Relaxed structures: Sc2Ir5B4

One point defect at a time was put into Sc2Ir5B4: B vacancy; Ir vacancy (site 2 of 3). The perfect cell has 33 atoms. Its lattice was held, and the atoms relaxed.

Sc2Ir5B4 (Fmmm), relaxed in r2SCAN:
{"group": "Fmmm", "cell": {"a": 5.41, "b": 9.437, "c": 11.306}, "sites": [["B", "16m", 0, 0.1511, 0.136], ["Ir", "4a", 0, 0, 0], ["Ir", "8e", 0.25, 0.25, 0], ["Ir", "8f", 0.25, 0.25, 0.25], ["Sc", "8i", 0, 0, 0.3645]]}

Sc2Ir5B4 (Fmmm), relaxed in PBEsol:
{"group": "Fmmm", "cell": {"a": 5.383, "b": 9.394, "c": 11.261}, "sites": [["B", "16m", 0, 0.1495, 0.1368], ["Ir", "4a", 0, 0, 0], ["Ir", "8e", 0.25, 0.25, 0], ["Ir", "8f", 0.25, 0.25, 0.25], ["Sc", "8i", 0, 0, 0.364]]}

A neutral B vacancy in Sc2Ir5B4 (Fmmm), 33-atom cell, relaxed in r2SCAN:
32
Lattice="0 4.7186 -5.6528 0 4.7186 5.6528 8.1147 4.7186 0" pbc="T T T"
Ir 4.048 7.077 -5.623
Ir 1.357 7.001 -2.831
Ir 4.053 7.001 -2.831
Ir 6.757 7.071 -2.836
Sc 2.705 9.503 -1.618
B 0.054 1.5 -1.544
Sc 0.11 4.617 -1.53
Sc 5.3 4.617 -1.53
B 2.705 6.148 -1.462
B 0.044 7.926 -1.506
B 5.366 7.926 -1.506
B 5.356 10.937 -1.544
B 2.705 3.386 -1.443
Ir 5.428 9.453 -0.061
Ir 1.361 2.358 0.03
Ir 1.365 7.104 -0.007
Ir 4.045 7.104 -0.007
Ir 6.774 7.101 -0.008
Ir 6.75 11.82 -0.008
Ir 2.705 4.761 0.126
Sc 2.705 9.359 1.421
Sc 5.471 4.756 1.541
B 8.104 6.121 1.517
B 0.025 7.977 1.491
B 5.384 7.977 1.491
Sc 8.054 9.475 1.541
B 5.421 10.84 1.517
B 2.705 3.292 1.592
Ir 6.767 7.071 2.816
Ir 1.383 7.176 2.837
Ir 4.027 7.176 2.837
Ir 8.096 9.453 5.592

A neutral B vacancy in Sc2Ir5B4 (Fmmm), 33-atom cell, relaxed in PBEsol:
32
Lattice="0 4.6968 -5.6304 0 4.6968 5.6304 8.074 4.6968 0" pbc="T T T"
Ir 4.029 7.05 -5.604
Ir 1.349 6.952 -2.819
Ir 4.033 6.952 -2.819
Ir 6.725 7.039 -2.829
Sc 2.691 9.442 -1.627
B 0.062 1.491 -1.549
Sc 0.095 4.601 -1.52
Sc 5.287 4.601 -1.52
B 2.691 6.082 -1.461
B 0.045 7.894 -1.511
B 5.338 7.894 -1.511
B 5.321 10.884 -1.549
B 2.691 3.403 -1.434
Ir 5.401 9.411 -0.074
Ir 1.354 2.353 0.027
Ir 1.362 7.076 -0.006
Ir 4.021 7.076 -0.006
Ir 6.739 7.068 -0.008
Ir 6.718 11.765 -0.008
Ir 2.691 4.751 0.166
Sc 2.691 9.33 1.411
B 8.057 6.07 1.515
B 0.023 7.963 1.489
B 5.359 7.963 1.489
B 5.4 10.767 1.515
B 2.691 3.27 1.595
Sc 5.437 4.726 1.555
Sc 8.019 9.422 1.555
Ir 6.731 7.039 2.802
Ir 1.383 7.15 2.818
Ir 4 7.15 2.818
Ir 8.055 9.411 5.556

A neutral Ir vacancy (site 2 of 3) in Sc2Ir5B4 (Fmmm), 33-atom cell, relaxed in r2SCAN:
{"group": "C2/m", "cell": {"a": 9.437, "b": 11.306, "c": 9.387, "beta": 120.18}, "sites": [["B", "8j", 0.0181, 0.134, 0.3333], ["B", "8j", 0.1512, 0.3633, 0.9993], ["B", "8j", 0.1608, 0.37, 0.6511], ["Ir", "2b", 0, 0.5, 0], ["Ir", "2c", 0, 0, 0.5], ["Ir", "4h", 0, 0.2453, 0.5], ["Ir", "4i", 0.1602, 0.5, 0.8229], ["Ir", "4i", 0.1658, 0, 0.8365], ["Ir", "4i", 0.1767, 0, 0.3415], ["Ir", "8j", 0.1649, 0.25, 0.8316], ["Sc", "4g", 0, 0.1379, 0], ["Sc", "8j", 0.1677, 0.3655, 0.3417]]}

A neutral Ir vacancy (site 2 of 3) in Sc2Ir5B4 (Fmmm), 33-atom cell, relaxed in PBEsol:
{"group": "C2/m", "cell": {"a": 9.394, "b": 11.261, "c": 9.341, "beta": 120.19}, "sites": [["B", "8j", 0.0195, 0.1351, 0.3333], ["B", "8j", 0.1492, 0.3621, 0.0001], ["B", "8j", 0.1617, 0.3704, 0.6515], ["Ir", "2b", 0, 0.5, 0], ["Ir", "2c", 0, 0, 0.5], ["Ir", "4h", 0, 0.2458, 0.5], ["Ir", "4i", 0.1599, 0.5, 0.8236], ["Ir", "4i", 0.1679, 0, 0.8354], ["Ir", "4i", 0.1723, 0, 0.335], ["Ir", "8j", 0.1649, 0.2504, 0.8316], ["Sc", "4g", 0, 0.1381, 0], ["Sc", "8j", 0.168, 0.364, 0.3378]]}
